Relaxed structures: Fm-3m LaTe(100) on I-4 BPO4(100)

4 cells of LaTe(100) on 3 of BPO4(100), with [001] along [001]; the film is strained by +2.8% and −0.1% in the plane and −0.1% along its normal. The learned potential PET-MAD placed the film on the substrate, for up to three pairs of terminations. DFT then relaxed up to 6 Å on each side of the interface, with the rest of the substrate held and the rest of the film rigid, and the same atoms of each slab alone.

The interface (27 B, 16 La, 108 O, 27 P and 16 Te atoms), relaxed in r2SCAN+rVV10:
194
Lattice="0 6.6485 0 -12.9252 0 0 0 0 44.8" pbc="T T F"
O -10.154 2.576 6.505
O -5.845 2.576 6.505
O -1.537 2.576 6.505
O -11.999 0.884 7.109
O -7.691 0.884 7.109
O -3.383 0.884 7.109
P -10.765 1.774 7.539
P -6.456 1.774 7.539
P -2.148 1.774 7.539
B -12.838 0.277 7.998
B -8.53 0.277 7.998
B -4.221 0.277 7.998
O -9.812 0.647 8.2
O -5.503 0.647 8.2
O -1.195 0.647 8.2
O -12.335 5.855 8.727
O -8.027 5.855 8.727
O -3.719 5.855 8.727
O -11.369 2.471 8.806
O -7.061 2.471 8.806
O -2.752 2.471 8.806
O -9.739 4.144 9.216
O -5.431 4.144 9.216
O -1.123 4.144 9.216
B -10.776 3.299 9.811
B -6.468 3.299 9.811
B -2.16 3.299 9.811
P -8.637 4.974 9.854
P -4.329 4.974 9.854
P -0.021 4.974 9.854
O -11.812 4.141 10.438
O -7.503 4.141 10.438
O -3.195 4.141 10.438
O -10.15 2.506 10.885
O -5.842 2.506 10.885
O -1.534 2.506 10.885
O -9.239 5.829 10.969
O -4.93 5.829 10.969
O -0.622 5.829 10.969
O -11.888 0.816 11.385
O -7.58 0.816 11.385
O -3.272 0.816 11.385
B -8.617 0 12.012
B -4.309 0 12.012
B -0.001 0 12.012
P -10.771 1.666 12.002
P -6.462 1.666 12.002
P -2.154 1.666 12.002
O -9.658 0.819 12.629
O -5.35 0.819 12.629
O -1.041 0.819 12.629
O -11.39 2.505 13.123
O -7.082 2.505 13.123
O -2.773 2.505 13.123
O -12.306 5.829 13.051
O -7.997 5.829 13.051
O -3.689 5.829 13.051
O -9.729 4.143 13.545
O -5.421 4.143 13.545
O -1.113 4.143 13.545
B -10.771 3.324 14.164
B -6.463 3.324 14.164
B -2.154 3.324 14.164
P -8.617 4.986 14.164
P -4.308 4.986 14.164
P 0 4.986 14.164
O -11.812 4.143 14.783
O -7.504 4.143 14.783
O -3.196 4.143 14.783
O -10.152 2.505 15.206
O -5.843 2.505 15.206
O -1.535 2.505 15.206
O -9.236 5.829 15.277
O -4.928 5.829 15.277
O -0.619 5.829 15.277
O -11.884 0.819 15.699
O -7.575 0.819 15.699
O -3.267 0.819 15.699
B -8.617 0 16.318
B -4.308 0 16.318
B 0 0 16.318
P -10.771 1.662 16.318
P -6.463 1.662 16.318
P -2.154 1.662 16.318
O -9.658 0.819 16.938
O -5.35 0.819 16.938
O -1.041 0.819 16.938
O -11.39 2.505 17.431
O -7.082 2.505 17.431
O -2.773 2.505 17.431
O -12.306 5.829 17.36
O -7.997 5.829 17.36
O -3.689 5.829 17.36
O -9.729 4.143 17.853
O -5.421 4.143 17.853
O -1.113 4.143 17.853
B -10.771 3.324 18.472
B -6.463 3.324 18.472
B -2.154 3.324 18.472
P -8.617 4.986 18.472
P -4.308 4.986 18.472
P 0 4.986 18.472
O -11.812 4.143 19.092
O -7.504 4.143 19.092
O -3.196 4.143 19.092
O -10.152 2.505 19.514
O -5.843 2.505 19.514
O -1.535 2.505 19.514
O -9.236 5.829 19.585
O -4.928 5.829 19.585
O -0.619 5.829 19.585
O -11.884 0.819 20.007
O -7.575 0.819 20.007
O -3.267 0.819 20.007
B -8.624 0.012 20.605
B -4.303 0 20.614
P -10.785 1.669 20.631
P -6.461 1.657 20.629
P -2.146 1.674 20.643
B -12.92 6.638 20.652
O -9.652 0.825 21.246
O -5.339 0.817 21.255
O -1.043 0.812 21.253
O -7.975 5.824 21.619
O -11.434 2.5 21.736
O -3.702 5.799 21.654
O -12.307 5.867 21.718
O -7.092 2.473 21.764
O -2.725 2.549 21.758
O -9.74 4.116 22
O -5.434 4.083 22.214
O -1.102 4.238 22.333
B -10.78 3.334 22.739
P -8.639 4.926 22.654
B -6.51 3.285 22.826
P -4.295 4.936 22.764
B -2.112 3.346 22.864
P -12.881 5.09 22.929
O -7.551 4.139 23.373
O -3.211 4.136 23.448
O -11.742 4.175 23.408
O -10.074 2.545 23.719
O -9.32 5.769 23.769
O -5.981 2.49 23.92
O -1.577 2.492 23.884
O -4.924 5.812 23.886
O -0.43 5.956 24.077
O -7.469 0.508 24.184
B -8.778 0.181 24.445
O -3.168 0.671 24.405
O -11.937 1.171 24.547
B -4.411 0.214 24.615
P -6.59 1.561 24.994
P -10.67 1.897 25.005
P -2.231 1.794 25.097
B -12.773 0.142 25.256
O -9.553 0.829 25.326
O -5.324 0.773 25.477
O -1.12 0.968 25.763
O -3.012 2.683 25.993
O -10.75 2.835 26.147
O -7.3 2.061 26.171
La -0.218 0.155 27.985
La -9.942 3.562 28.331
Te -3.489 0.137 28.373
La -3.523 3.451 28.354
Te -0.284 3.53 28.424
Te -6.689 4.123 28.367
Te -9.922 0.24 28.48
La -6.706 0.775 28.553
Te -0.276 0.301 31.507
La -3.541 0.403 31.611
La -6.695 3.566 31.566
Te -9.952 3.675 31.586
Te -3.469 3.716 31.604
Te -6.746 0.255 31.684
La -9.95 0.359 31.663
La -0.262 3.627 31.655
Te -9.96 0.299 34.774
Te -3.498 0.299 34.774
Te -6.729 3.623 34.774
Te -0.266 3.623 34.774
La -6.73 0.299 34.918
La -0.267 0.299 34.918
La -9.961 3.623 34.918
La -3.499 3.623 34.918
La -9.964 0.298 37.838
La -3.501 0.298 37.838
La -6.732 3.622 37.838
La -0.27 3.622 37.838
Te -6.73 0.298 38.236
Te -0.268 0.298 38.236
Te -9.962 3.622 38.236
Te -3.499 3.622 38.236

The strained slab of Fm-3m LaTe(100) alone (16 La and 16 Te atoms), relaxed in r2SCAN+rVV10:
32
Lattice="0 6.6485 0 -12.9252 0 0 0 0 23.04" pbc="T T F"
Te -9.988 0.408 6.484
Te -3.526 0.408 6.484
Te -6.758 3.8 6.483
Te -0.295 3.801 6.485
La -6.757 0.493 6.897
La -0.294 0.493 6.897
La -9.989 3.715 6.897
La -3.527 3.715 6.897
La -9.99 0.51 9.799
La -3.528 0.511 9.799
La -6.757 3.696 9.798
La -0.294 3.697 9.799
Te -6.759 0.378 10
Te -0.296 0.379 10
Te -9.988 3.827 10
Te -3.525 3.829 10
Te -9.992 0.442 13.06
Te -3.53 0.442 13.06
Te -6.761 3.766 13.06
Te -0.298 3.766 13.06
La -6.762 0.442 13.204
La -0.299 0.442 13.204
La -9.993 3.766 13.204
La -3.531 3.766 13.204
La -9.996 0.44 16.124
La -3.533 0.44 16.124
La -6.764 3.765 16.124
La -0.302 3.765 16.124
Te -6.762 0.441 16.522
Te -0.3 0.441 16.522
Te -9.994 3.765 16.522
Te -3.531 3.765 16.522
